Relaxed structures from a DFT study of N on O's site in amorphous In-Ga-Zn oxide (In:Ga:Zn = 3:2:1)

They can include metastable forms and reference structures, such as a clean host or a free molecule. Learned potentials proposed many of the starting structures, and made any amorphous part.

A periodic cell (Ga24In36NO101Zn12, charge +1), relaxed in r2SCAN:
174
Lattice="13.0751 0 0 0 13.0751 0 0 0 13.0751" pbc="T T T"
O 6.51 3.111 0.021
O 8.798 9.348 0.016
O 11.712 0.399 0.412
In 7.833 7.458 0.424
In 8.168 1.955 0.586
In 12.261 2.372 0.631
Zn 2.354 2.801 0.648
Zn 12.535 7.432 0.722
O 1.119 1.214 0.781
In 9.441 4.761 0.831
O 4.232 6.103 0.79
O 6.036 8.589 0.939
O 1.044 11.593 0.917
O 0.486 3.91 1.037
In 7.119 12.161 1.083
O 10.715 11.162 1.157
In 5.619 4.509 1.324
O 3.234 9.129 1.284
O 3.533 0.013 1.409
O 7.485 5.532 1.363
Ga 4.495 7.761 1.591
In 12.59 10.296 1.569
O 9.061 0.463 1.782
O 11.168 8.441 1.824
Ga 9.595 9.681 1.754
O 6.578 0.932 1.972
O 3.984 3.204 2.021
Ga 1.758 12.992 2.099
Zn 4.689 1.284 2.227
O 0.565 6.859 2.227
O 7.991 10.806 2.301
O 10.912 5.135 2.37
O 8.541 8.111 2.42
In 10.941 12.955 2.409
O 8.623 3.203 2.468
In 0.027 4.929 2.736
O 11.802 2.154 2.828
Ga 3.378 10.337 2.767
In 6.749 9.173 3.041
O 5.165 10.684 3.05
O 12.882 12.691 3.121
In 10.266 7.047 3.226
Zn 10.389 3.461 3.34
O 5.32 7.601 3.272
O 1.718 1.358 3.447
O 2.365 11.723 3.45
Zn 7.682 4.649 3.508
O 5.671 4.727 3.524
In 8.125 1.111 3.566
O 1.847 4.425 3.627
O 13.069 9.861 3.589
O 10.063 10.117 3.698
Ga 3.668 4.175 3.761
In 1.002 7.971 3.813
O 2.814 8.991 3.922
Ga 13.008 1.387 4.063
O 4.686 0.65 4.194
Zn 8.624 11.336 4.173
O 8.994 5.796 4.331
O 9.874 12.994 4.284
Ga 5.357 6.365 4.637
Ga 11.47 9.565 4.641
Ga 2.972 1.161 4.731
O 11.645 7.739 4.776
In 0.699 11.606 4.805
In 5.458 11.725 4.837
O 7.482 2.652 4.892
O 12.412 5.07 4.925
O 7.231 9.994 4.942
O 3.734 5.655 5.05
O 7.29 12.744 4.961
O 3.688 2.87 5.174
O 10.366 2.875 5.17
Zn 1.381 4.289 5.432
In 5.599 2.11 5.523
O 12.615 0.247 5.627
O 0.29 2.634 5.554
Ga 2.905 9.23 5.736
O 1.409 7.584 5.79
Ga 11.817 3.629 5.974
O 6.6 6.518 5.956
O 11.953 10.719 5.99
O 2.15 0.263 6.09
O 4.159 10.668 6.066
Ga 8.846 2.73 6.206
In 10.727 12.653 6.204
In 8.709 6.363 6.311
In 12.597 6.627 6.433
O 1.603 10.446 6.37
O 4.08 8.099 6.586
Ga 8.105 9.783 6.563
O 9.162 8.369 6.822
O 5.067 12.819 6.828
O 9.219 11.298 6.936
Zn 0.637 1.216 6.967
O 8.512 4.301 6.99
In 2.941 6.376 6.998
O 9.117 1.131 7.076
O 1.146 5.156 7.136
N 5.901 0.913 7.241
In 7.569 12.636 7.225
O 10.62 6.277 7.466
In 3.062 12.089 7.47
In 0.04 10.052 7.721
O 6.826 10.567 7.653
O 11.644 3.751 7.769
Zn 6.147 5.923 7.753
In 5.058 9.538 7.768
O 4.453 5.172 7.949
O 12.815 7.952 8.065
O 11.063 12.914 8.314
In 10.579 8.092 8.565
In 9.732 4.605 8.665
O 7.824 6.122 8.706
O 0.49 1.757 8.77
In 0.419 3.93 8.79
O 3.566 10.564 8.836
O 0.964 11.716 8.787
O 11.402 10.039 8.921
O 2.652 7.264 8.967
O 5.652 7.895 9.04
Zn 9.918 11.301 8.956
O 3.292 0.45 9.084
Ga 9.716 1.052 9.057
In 5.149 1.284 9.137
O 8.323 12.787 9.323
O 2.452 3.574 9.384
O 9.337 2.74 9.54
Ga 4.041 4.448 9.578
O 8.878 8.594 9.738
In 12.607 0.079 9.79
Ga 7.372 7.511 9.787
O 5.25 3.137 10.012
In 0.803 7.306 9.973
Ga 2.163 10.885 9.996
Ga 4.112 7.491 10.053
In 2.243 1.788 10.344
O 0.301 5.333 10.289
O 1.032 9.415 10.399
O 10.4 4.942 10.547
O 11.583 7.775 10.588
O 10.756 0.838 10.707
O 5.792 0.439 10.944
O 4.272 5.798 10.864
O 7.095 10.647 10.922
Ga 7.304 12.474 10.88
O 9.965 10.84 10.965
Zn 10.639 2.97 11.082
In 12.037 9.789 11.072
O 1.064 0.399 11.18
Ga 8.619 9.608 11.29
O 4.022 8.7 11.429
Ga 10.926 6.326 11.543
O 7.032 7.929 11.546
O 12.357 11.75 11.565
O 12.55 3.041 11.693
O 2.75 11.181 11.705
Zn 5.359 2.391 11.805
O 1.842 7.145 12.015
O 3.553 1.697 12.079
Ga 0.39 4.62 12.107
In 5.702 9.609 12.149
In 10.357 12.466 12.248
O 2.263 4.261 12.324
Ga 3.111 5.874 12.354
O 8.224 13.034 12.433
In 2.144 9.213 12.474
In 3.924 12.727 12.472
O 12.238 5.881 12.752
O 9.552 6.477 12.787
Ga 0.382 12.829 12.755
O 9.957 2.949 13.033
O 0.022 9.144 12.967
O 5.53 11.5 13.036

A periodic cell (Ga24In36NO101Zn12, charge +1), relaxed in HSE06:
174
Lattice="13.0751 0 0 0 13.0751 0 0 0 13.0751" pbc="T T T"
O 6.482 3.093 0.044
O 8.812 9.331 0.01
O 11.701 0.41 0.407
In 7.835 7.458 0.413
In 8.155 1.98 0.626
In 12.248 2.375 0.651
Zn 12.547 7.442 0.737
O 1.112 1.241 0.799
Zn 2.252 2.916 0.836
In 9.445 4.772 0.845
O 4.236 6.105 0.783
O 6.037 8.59 0.927
O 1.021 11.626 0.912
O 0.436 3.916 1.115
In 7.12 12.164 1.054
O 10.717 11.169 1.18
In 5.598 4.509 1.313
O 3.232 9.123 1.288
O 3.515 0.009 1.416
O 7.472 5.534 1.35
Ga 4.501 7.763 1.583
In 12.59 10.316 1.555
Ga 9.593 9.678 1.748
O 9.066 0.505 1.806
O 11.162 8.443 1.823
O 6.582 0.911 1.969
O 3.971 3.208 2.044
Ga 1.743 12.995 2.101
Zn 4.687 1.273 2.221
O 0.557 6.871 2.259
O 7.981 10.815 2.277
O 10.9 5.152 2.391
O 8.527 8.113 2.401
In 10.937 12.968 2.407
O 8.61 3.243 2.471
O 11.775 2.126 2.836
In 0.02 4.964 2.788
Ga 3.369 10.324 2.777
In 6.748 9.178 3.022
O 5.151 10.665 3.064
O 12.867 12.692 3.124
In 10.261 7.075 3.227
Zn 10.377 3.452 3.338
O 5.316 7.613 3.267
Zn 7.685 4.758 3.425
O 2.34 11.706 3.436
O 1.711 1.348 3.46
O 5.665 4.755 3.495
In 8.114 1.08 3.578
O 1.864 4.423 3.634
O 13.051 9.872 3.57
O 10.033 10.068 3.703
Ga 3.686 4.176 3.791
In 0.978 7.996 3.831
O 2.792 8.991 3.933
Ga 12.999 1.378 4.065
O 4.679 0.618 4.186
Zn 8.619 11.319 4.16
O 8.98 5.859 4.332
O 9.871 12.969 4.284
Ga 5.353 6.374 4.629
Ga 11.464 9.569 4.626
Ga 2.977 1.15 4.73
O 11.657 7.747 4.772
In 0.692 11.603 4.793
In 5.46 11.693 4.845
O 7.484 2.592 4.91
O 12.428 5.078 4.944
O 7.228 9.98 4.925
O 7.276 12.724 4.956
O 3.75 5.648 5.073
O 3.734 2.843 5.17
O 10.368 2.901 5.179
Zn 1.379 4.287 5.436
In 5.616 2.033 5.517
O 0.28 2.632 5.548
O 12.616 0.238 5.62
Ga 2.893 9.232 5.744
O 1.4 7.575 5.788
O 6.595 6.507 5.949
Ga 11.822 3.635 5.981
O 11.948 10.716 5.977
O 2.157 0.258 6.089
O 4.146 10.661 6.067
Ga 8.846 2.733 6.203
In 10.734 12.639 6.193
In 8.7 6.37 6.318
In 12.601 6.637 6.442
O 1.581 10.444 6.359
Ga 8.095 9.782 6.549
O 4.06 8.109 6.606
O 9.131 8.365 6.847
O 5.051 12.81 6.805
O 9.216 11.296 6.908
Zn 0.643 1.21 6.956
O 8.542 4.31 6.988
In 2.945 6.383 7.011
O 9.123 1.134 7.074
O 1.166 5.157 7.14
N 5.893 0.849 7.231
In 7.594 12.636 7.22
O 10.62 6.298 7.463
In 3.07 12.086 7.46
O 6.809 10.57 7.621
Zn 6.146 5.907 7.742
In 0.026 10.055 7.709
O 11.68 3.787 7.771
In 5.05 9.538 7.775
O 4.443 5.187 7.966
O 12.816 7.959 8.065
O 11.088 12.919 8.291
In 10.574 8.092 8.573
In 9.762 4.61 8.653
O 7.809 6.123 8.706
O 0.503 1.76 8.758
In 0.456 3.927 8.783
O 3.554 10.564 8.823
O 0.951 11.697 8.798
O 11.398 10.03 8.911
O 3.313 0.45 9.042
Ga 9.745 1.052 9.04
O 2.65 7.262 8.98
Zn 9.939 11.311 8.953
In 5.168 1.274 9.119
O 5.644 7.915 9.058
O 8.387 12.755 9.308
O 2.457 3.564 9.433
O 9.38 2.742 9.514
Ga 4.051 4.435 9.58
In 12.618 0.087 9.782
Ga 7.366 7.508 9.789
O 8.885 8.572 9.758
O 5.271 3.129 9.973
In 0.804 7.299 9.969
Ga 2.155 10.856 9.985
Ga 4.109 7.484 10.066
In 2.284 1.749 10.33
O 0.315 5.325 10.279
O 1.029 9.395 10.401
O 10.388 4.969 10.536
O 11.582 7.786 10.592
O 10.77 0.828 10.688
O 5.912 0.473 10.871
O 4.255 5.785 10.87
O 7.128 10.643 10.935
Ga 7.365 12.465 10.867
O 9.996 10.827 10.979
Zn 10.613 2.99 11.093
In 12.056 9.794 11.065
O 1.028 0.454 11.186
Ga 8.646 9.604 11.291
O 4.034 8.714 11.427
Ga 10.921 6.337 11.546
O 7.024 7.913 11.549
O 12.368 11.753 11.562
O 12.5 3.073 11.75
O 2.719 11.17 11.699
Zn 5.414 2.342 11.762
O 3.625 1.599 11.981
O 1.858 7.151 12.001
Ga 0.372 4.632 12.096
In 5.722 9.604 12.137
In 10.377 12.472 12.229
O 2.222 4.272 12.4
Ga 3.101 5.864 12.359
O 8.255 13.012 12.445
In 2.154 9.2 12.471
In 3.885 12.689 12.503
O 12.249 5.908 12.739
O 9.549 6.466 12.793
Ga 0.37 12.859 12.754
O 9.912 2.967 13.037
O 0.04 9.156 12.979
O 5.533 11.507 13.003

A periodic cell (Ga24In36NO101Zn12, net moment 1 μB), relaxed in r2SCAN:
174
Lattice="13.0751 0 0 0 13.0751 0 0 0 13.0751" pbc="T T T"
O 6.476 2.998 0.11
O 11.703 0.378 0.401
In 7.811 7.431 0.371
In 8.166 1.901 0.595
In 12.22 2.356 0.659
Zn 2.3 2.816 0.744
Zn 12.551 7.407 0.731
O 1.114 1.176 0.81
O 4.17 6.078 0.85
In 9.369 4.728 0.863
O 6.002 8.59 0.897
O 1.036 11.57 0.911
In 7.075 12.095 1.045
O 0.459 3.86 1.113
O 10.715 11.129 1.132
O 7.41 5.526 1.219
In 5.598 4.474 1.329
O 3.18 9.093 1.304
O 3.516 12.989 1.549
Ga 4.489 7.746 1.59
In 12.582 10.258 1.582
Ga 9.598 9.635 1.715
O 9.054 0.435 1.799
O 11.158 8.398 1.815
O 6.545 0.817 2.016
O 3.949 3.157 2.048
Ga 1.694 12.951 2.146
O 0.583 6.848 2.247
Zn 4.678 1.267 2.267
O 7.986 10.778 2.281
O 10.895 5.078 2.379
O 8.533 8.074 2.385
In 10.935 12.921 2.4
O 8.606 3.196 2.464
Ga 3.365 10.347 2.721
In 0.01 4.928 2.787
O 11.763 2.062 2.856
In 6.761 9.125 2.996
O 5.171 10.663 2.954
O 12.866 12.615 3.124
In 10.22 6.98 3.208
O 5.343 7.566 3.264
Zn 10.376 3.415 3.368
O 1.68 1.301 3.489
O 5.646 4.684 3.508
O 2.333 11.668 3.483
In 8.103 1.048 3.57
O 0.014 9.751 3.583
O 1.835 4.425 3.669
Zn 7.63 4.438 3.71
O 10.093 10.094 3.654
Ga 3.659 4.161 3.8
In 1.17 7.931 3.814
O 2.929 9.025 3.974
Ga 12.977 1.333 4.107
Zn 8.655 11.281 4.16
O 4.698 0.633 4.298
O 8.929 5.738 4.313
O 9.888 12.942 4.294
Ga 5.39 6.312 4.632
Ga 11.467 9.465 4.614
In 5.516 11.718 4.69
Ga 2.958 1.17 4.753
O 11.503 7.655 4.805
In 0.669 11.51 4.807
O 7.452 2.571 4.862
O 12.355 4.985 4.937
O 7.216 9.952 4.901
O 7.311 12.685 4.971
O 3.739 5.681 5.057
O 10.351 2.76 5.19
O 3.633 2.861 5.183
Zn 1.386 4.229 5.481
O 12.678 0.156 5.649
O 0.268 2.571 5.588
In 5.555 2.066 5.745
Ga 3.043 9.466 5.743
O 1.341 7.428 5.761
Ga 11.784 3.555 6.006
O 6.58 6.285 5.99
O 11.934 10.639 5.965
O 4.267 10.918 6.122
O 2.294 0.282 6.198
Ga 8.791 2.677 6.198
In 10.752 12.557 6.188
In 8.682 6.349 6.3
O 1.573 10.373 6.33
In 12.562 6.568 6.418
Ga 8.082 9.747 6.534
O 4.057 8.242 6.612
O 9.128 8.336 6.801
O 8.628 4.29 6.933
O 9.197 11.257 6.891
Zn 0.706 1.135 6.996
In 2.939 6.447 6.989
O 8.941 1.1 7.113
O 5.562 0.291 7.163
O 1.147 5.118 7.162
In 7.506 12.558 7.234
N 6.066 3.135 7.48
O 10.6 6.258 7.482
Zn 6.292 5.093 7.625
O 6.816 10.523 7.638
In 3.535 12.411 7.559
In 0.053 10.024 7.723
O 11.621 3.712 7.798
In 5.047 9.553 7.886
O 12.788 7.927 8.049
O 4.41 5.397 8.11
O 11.051 12.94 8.263
In 10.568 8.074 8.552
In 9.719 4.599 8.686
O 7.764 5.987 8.697
O 0.53 1.736 8.773
In 0.411 3.899 8.794
O 0.882 11.724 8.798
In 5.473 1.677 8.95
O 11.38 10.026 8.892
O 3.607 10.754 8.854
Zn 9.915 11.29 8.943
O 3.568 0.78 9.034
Ga 9.692 1.032 9.029
O 2.598 7.37 8.958
O 5.615 8.043 9.19
O 8.38 12.69 9.29
O 9.311 2.713 9.542
O 2.385 3.635 9.491
Ga 3.963 4.537 9.652
Ga 7.312 7.42 9.71
O 8.833 8.523 9.681
In 12.618 0.107 9.784
Ga 2.106 10.901 9.941
In 0.755 7.287 9.96
Ga 4.062 7.496 10.057
O 5.088 3.256 10.253
O 0.237 5.319 10.292
In 2.379 1.806 10.389
O 1.001 9.408 10.357
O 10.361 4.916 10.585
O 11.56 7.756 10.595
O 6.039 0.667 10.703
O 10.739 0.803 10.686
Ga 7.317 12.478 10.842
O 4.192 5.874 10.948
O 7.097 10.646 10.891
O 9.97 10.766 10.969
Zn 10.604 2.942 11.094
In 12.017 9.784 11.055
O 1.111 0.421 11.172
Ga 8.587 9.538 11.241
O 3.962 8.722 11.444
O 7.06 7.923 11.5
O 12.365 11.755 11.547
Ga 10.923 6.298 11.569
O 12.51 3.017 11.727
O 2.654 11.161 11.683
Zn 5.378 2.249 11.847
O 1.768 7.138 12.042
Ga 0.364 4.592 12.094
In 5.69 9.59 12.074
O 3.569 1.591 12.188
In 10.357 12.42 12.232
O 2.219 4.249 12.382
Ga 3.043 5.881 12.417
O 8.224 12.975 12.44
In 2.099 9.201 12.455
In 3.747 12.646 12.606
Ga 0.383 12.827 12.737
O 12.242 5.852 12.773
O 9.582 6.461 12.841
O 5.496 11.535 12.912
O 9.936 2.922 13.049
O 13.064 9.136 12.955
O 8.768 9.333 13.066

A periodic cell (Ga24In36NO101Zn12, net moment 1 μB), relaxed in HSE06:
174
Lattice="13.0751 0 0 0 13.0751 0 0 0 13.0751" pbc="T T T"
O 6.445 2.969 0.148
O 11.691 0.389 0.391
In 7.816 7.426 0.36
In 8.157 1.92 0.628
In 12.207 2.359 0.672
O 1.109 1.201 0.816
O 4.174 6.079 0.848
Zn 12.556 7.413 0.754
Zn 2.196 2.927 0.927
In 9.363 4.739 0.883
O 6.007 8.583 0.889
O 1.022 11.598 0.897
In 7.09 12.1 1.026
O 10.718 11.133 1.148
O 0.392 3.851 1.221
O 7.398 5.522 1.182
In 5.593 4.481 1.329
O 3.183 9.085 1.303
O 3.51 12.998 1.541
Ga 4.497 7.745 1.583
In 12.585 10.277 1.563
Ga 9.601 9.626 1.71
O 9.055 0.465 1.819
O 11.149 8.393 1.822
O 6.551 0.794 2.022
O 3.937 3.173 2.072
Ga 1.693 12.954 2.132
Zn 4.681 1.271 2.251
O 0.578 6.858 2.283
O 7.978 10.778 2.262
O 10.873 5.092 2.406
O 8.521 8.07 2.372
In 10.929 12.927 2.394
O 8.602 3.22 2.467
Ga 3.361 10.324 2.726
In 13.067 4.966 2.848
O 11.736 2.021 2.864
In 6.764 9.126 2.981
O 5.159 10.643 2.966
O 12.853 12.605 3.114
In 10.196 6.992 3.22
O 5.342 7.577 3.26
Zn 10.375 3.396 3.365
O 1.679 1.28 3.497
O 5.65 4.699 3.498
O 2.315 11.648 3.455
In 8.096 1.021 3.583
O 0 9.749 3.559
O 1.841 4.424 3.678
Zn 7.633 4.45 3.719
O 10.071 10.058 3.652
Ga 3.664 4.172 3.824
In 1.159 7.948 3.838
O 2.915 9.024 3.992
Ga 12.973 1.312 4.101
Zn 8.652 11.265 4.149
O 4.702 0.624 4.297
O 8.903 5.775 4.333
O 9.89 12.92 4.296
Ga 5.392 6.32 4.622
Ga 11.461 9.452 4.589
Ga 2.967 1.167 4.75
In 5.518 11.713 4.672
O 11.502 7.649 4.8
In 0.66 11.492 4.774
O 7.46 2.55 4.858
O 7.216 9.939 4.884
O 12.362 4.98 4.963
O 7.304 12.669 4.963
O 3.751 5.686 5.069
O 3.658 2.848 5.173
O 10.347 2.768 5.201
Zn 1.378 4.22 5.487
O 12.694 0.126 5.634
O 0.256 2.554 5.577
In 5.567 2.05 5.732
Ga 3.053 9.502 5.748
O 1.32 7.379 5.755
O 11.926 10.62 5.945
Ga 11.787 3.54 6.014
O 6.567 6.294 5.988
O 4.272 10.939 6.111
O 2.332 0.29 6.208
Ga 8.786 2.683 6.202
In 10.771 12.516 6.168
In 8.659 6.352 6.325
O 1.54 10.353 6.296
In 12.551 6.564 6.43
Ga 8.07 9.742 6.52
O 4.026 8.272 6.642
O 9.098 8.329 6.825
O 8.649 4.295 6.941
O 9.189 11.252 6.861
Zn 0.722 1.115 6.978
In 2.934 6.459 6.997
O 8.903 1.118 7.131
O 5.6 0.303 7.158
O 1.17 5.103 7.172
In 7.521 12.55 7.226
N 6.051 3.145 7.444
O 10.599 6.275 7.489
In 3.6 12.439 7.547
Zn 6.263 5.117 7.628
O 6.799 10.521 7.614
In 0.037 10.02 7.703
O 11.655 3.74 7.799
In 5.042 9.554 7.908
O 12.787 7.933 8.046
O 4.378 5.396 8.123
O 11.057 12.946 8.226
In 10.561 8.074 8.562
In 9.75 4.6 8.676
O 7.752 6.001 8.686
O 0.537 1.728 8.751
In 0.45 3.885 8.784
O 3.6 10.779 8.832
O 0.851 11.695 8.807
In 5.506 1.713 8.935
O 11.376 10.016 8.88
Zn 9.934 11.295 8.938
O 3.61 0.816 8.991
Ga 9.701 1.03 9.009
O 2.594 7.373 8.969
O 5.605 8.045 9.203
O 8.419 12.662 9.275
O 9.357 2.716 9.526
O 2.384 3.614 9.572
Ga 3.962 4.526 9.664
Ga 7.31 7.423 9.711
O 8.839 8.513 9.699
In 12.618 0.11 9.767
Ga 2.1 10.886 9.927
In 0.754 7.288 9.952
Ga 4.053 7.489 10.072
O 5.137 3.285 10.24
O 0.251 5.317 10.266
In 2.415 1.754 10.383
O 1.002 9.397 10.361
O 6.147 0.707 10.638
O 10.354 4.944 10.572
O 11.561 7.767 10.599
O 10.749 0.782 10.659
Ga 7.361 12.476 10.83
O 7.117 10.649 10.905
O 4.165 5.866 10.96
In 12.035 9.788 11.048
O 9.993 10.756 10.98
Zn 10.581 2.965 11.106
O 1.076 0.451 11.164
Ga 8.606 9.54 11.244
O 3.977 8.738 11.441
O 7.058 7.916 11.501
O 12.369 11.755 11.546
Ga 10.918 6.311 11.573
O 2.639 11.154 11.67
Zn 5.416 2.23 11.813
O 12.472 3.047 11.771
O 1.782 7.151 12.024
O 3.646 1.485 12.088
Ga 0.346 4.612 12.056
In 5.711 9.579 12.073
In 10.374 12.424 12.213
Ga 3.027 5.88 12.432
In 2.106 9.196 12.445
O 8.245 12.965 12.446
O 2.162 4.277 12.474
In 3.749 12.599 12.623
Ga 0.373 12.854 12.73
O 12.258 5.877 12.756
O 9.584 6.45 12.849
O 5.51 11.519 12.913
O 0.005 9.143 12.966
O 9.896 2.939 13.055
O 8.781 9.314 13.061

A periodic cell (Ga24In36NO101Zn12, charge -1), relaxed in r2SCAN:
174
Lattice="13.0751 0 0 0 13.0751 0 0 0 13.0751" pbc="T T T"
O 9.897 2.881 0.115
O 6.535 3.125 0.139
In 7.793 7.456 0.283
O 11.656 0.408 0.395
In 12.246 2.383 0.742
Zn 12.525 7.405 0.71
O 1.099 1.195 0.836
Zn 2.29 2.865 0.802
O 5.986 8.621 0.849
In 9.265 4.762 0.861
O 4.122 6.119 0.867
O 0.961 11.59 0.91
In 8.058 1.939 1.021
O 0.492 3.917 1.132
O 7.316 5.636 1.104
In 6.928 12.028 1.093
O 10.666 11.167 1.182
O 3.184 9.148 1.266
In 5.587 4.523 1.362
O 6.341 0.805 1.631
Ga 4.484 7.788 1.574
In 12.535 10.256 1.563
O 3.451 12.903 1.579
Ga 9.575 9.618 1.676
O 11.156 8.419 1.765
O 3.89 3.167 2.072
Zn 4.607 1.267 2.239
O 0.601 6.875 2.214
O 7.994 10.755 2.248
Ga 1.629 12.957 2.179
O 8.515 8.059 2.294
O 8.988 0.666 2.381
O 10.908 5.161 2.365
In 10.896 12.977 2.407
O 8.593 3.494 2.465
Ga 3.383 10.417 2.678
O 11.809 2.079 2.826
In 13.05 4.976 2.806
O 5.206 10.703 2.918
In 6.783 9.098 2.986
O 12.841 12.639 3.14
In 10.17 7.019 3.22
Zn 10.388 3.483 3.321
O 5.328 7.593 3.256
O 1.653 1.298 3.54
O 5.586 4.707 3.504
O 2.308 11.668 3.5
O 13.058 9.76 3.565
O 1.767 4.42 3.726
O 9.997 9.884 3.697
Ga 3.608 4.173 3.831
In 1.163 7.951 3.801
O 2.93 9.057 3.92
Zn 7.627 4.384 3.951
Zn 8.665 11.256 4.101
Ga 12.934 1.319 4.162
O 4.704 0.628 4.268
O 8.835 5.873 4.328
O 10.126 12.625 4.438
In 8.739 1.18 4.492
Ga 5.368 6.306 4.605
Ga 11.458 9.414 4.611
In 5.567 11.761 4.667
Ga 2.975 1.163 4.757
O 11.577 7.603 4.752
In 0.665 11.466 4.801
O 7.363 2.662 4.891
O 7.211 9.901 4.896
O 10.369 2.513 4.977
O 12.24 4.898 5
O 7.405 12.599 5.022
O 3.707 5.708 5.053
O 3.641 2.859 5.192
Zn 1.197 4.164 5.495
O 0.133 2.518 5.649
O 12.755 0.053 5.721
In 5.557 2.093 5.746
O 1.313 7.399 5.732
Ga 3.095 9.495 5.684
Ga 11.515 3.453 6.015
O 6.537 6.165 5.988
O 11.979 10.498 6.012
O 4.314 10.922 6.093
O 2.368 0.332 6.254
O 1.619 10.358 6.32
In 10.885 12.354 6.329
In 8.646 6.3 6.358
In 12.553 6.525 6.409
Ga 8.111 9.709 6.507
O 4.049 8.232 6.571
O 9.084 4.248 6.732
O 9.155 8.292 6.774
O 8.845 1.017 6.894
Zn 0.743 1.126 7.007
In 2.903 6.44 6.956
O 9.236 11.17 7.021
O 5.563 0.264 7.166
Ga 8.13 2.751 7.19
O 1.133 5.107 7.168
In 7.495 12.482 7.266
N 6.289 3.027 7.505
O 10.675 6.281 7.546
Zn 6.161 5.023 7.603
O 6.838 10.455 7.636
In 3.598 12.426 7.577
O 11.642 3.62 7.829
In 5.044 9.534 7.843
In 0.154 9.963 7.758
O 12.825 7.906 8.046
O 4.355 5.41 8.144
O 11.036 12.945 8.351
In 10.599 8.114 8.526
O 7.786 5.955 8.597
In 9.884 4.604 8.654
O 0.564 1.717 8.788
In 0.434 3.87 8.782
O 3.625 10.738 8.84
O 0.904 11.726 8.799
O 2.566 7.374 8.927
O 11.436 10.04 8.9
Ga 9.669 1.017 9.049
In 5.517 1.699 8.98
O 8.946 2.675 8.986
Zn 9.878 11.231 8.984
O 3.629 0.744 9.115
O 5.612 8.001 9.126
O 8.378 12.702 9.338
O 2.38 3.618 9.514
Ga 7.326 7.407 9.617
O 8.829 8.543 9.613
Ga 3.952 4.524 9.684
In 12.653 0.128 9.787
Ga 2.131 10.898 9.934
In 0.738 7.259 9.954
Ga 4.051 7.472 9.995
O 5.037 3.229 10.311
O 0.196 5.287 10.291
O 0.989 9.408 10.321
In 2.452 1.809 10.451
O 10.341 4.719 10.627
O 11.531 7.709 10.573
O 10.647 1.008 10.689
O 6.116 0.725 10.762
O 4.182 5.888 10.949
O 7.094 10.666 10.867
Ga 7.341 12.499 10.942
In 12.013 9.789 11.039
O 9.968 10.764 10.959
O 1.119 0.444 11.2
Ga 8.563 9.533 11.194
Zn 10.656 2.906 11.331
O 7.062 7.946 11.408
O 3.929 8.724 11.362
Ga 10.923 6.211 11.525
O 12.305 11.823 11.506
O 2.619 11.162 11.684
O 12.57 2.991 11.805
Zn 5.458 2.256 11.934
O 1.744 7.139 12.029
In 5.659 9.578 11.998
Ga 0.391 4.589 12.122
O 3.614 1.589 12.248
In 10.321 12.449 12.225
O 2.243 4.256 12.375
Ga 3.041 5.901 12.422
In 2.088 9.199 12.433
In 3.725 12.641 12.63
O 8.262 12.875 12.578
O 12.241 5.846 12.749
O 9.547 6.418 12.734
Ga 0.348 12.867 12.749
O 5.435 11.482 12.849
O 13.037 9.156 12.912
O 8.8 9.315 13.005
